Relaxed surfaces of HfSi (Cmcm)

Miller indices refer to the conventional cell with roughly a = 3.7 Å, b = 9.8 Å, c = 3.7 Å. A slab's termination, or an adsorbate's site, needn't be the most stable one. Unless it was free, the lattice is the bulk crystal's, which may come from another functional.

A (101) slab (16 Hf and 16 Si atoms), relaxed in r2SCAN:
32
Lattice="5.2482 0 0 0 9.7976 0 0 0 24.184" pbc="T T F"
Si 0.619 0.786 7.385
Si 3.243 4.113 7.385
Hf 3.301 1.462 7.656
Hf 0.677 3.437 7.656
Si 4.623 5.732 8.546
Si 1.999 8.964 8.546
Hf 1.999 6.254 8.847
Hf 4.623 8.442 8.847
Hf 0.657 1.43 10.137
Hf 3.282 3.469 10.137
Si 3.259 0.744 10.174
Si 0.634 4.155 10.174
Si 1.994 5.675 11.438
Hf 4.612 6.334 11.384
Hf 1.988 8.363 11.384
Si 4.618 9.022 11.438
Si 0.675 0.776 12.746
Si 3.299 4.123 12.746
Hf 3.305 1.435 12.8
Hf 0.681 3.464 12.8
Si 4.659 5.643 14.009
Hf 2.012 6.329 14.047
Hf 4.636 8.368 14.047
Si 2.035 9.054 14.009
Hf 0.67 1.356 15.337
Hf 3.295 3.543 15.337
Si 3.294 0.833 15.638
Si 0.67 4.066 15.638
Hf 4.616 6.361 16.528
Hf 1.992 8.335 16.528
Si 2.05 5.684 16.799
Si 4.674 9.012 16.799
